Relaxed crystal structures

CaIn2Se4 (Fd-3m), relaxed in r2SCAN+rVV10:
{"group": "Fd-3m", "origin": 2, "cell": {"a": 11.641}, "sites": [["Ca", "8a", 0.125, 0.125, 0.125], ["In", "16d", 0.5, 0.5, 0.5], ["Se", "32e", 0.2627, 0.2627, 0.2627]]}

MgIn2S4 (R-3m), relaxed in r2SCAN+rVV10:
{"group": "R-3m", "cell": {"a": 3.895, "c": 37.84}, "sites": [["Mg", "3a", 0, 0, 0], ["In", "6c", 0, 0, 0.2363], ["S", "6c", 0, 0, 0.1266], ["S", "6c", 0, 0, 0.2992]]}
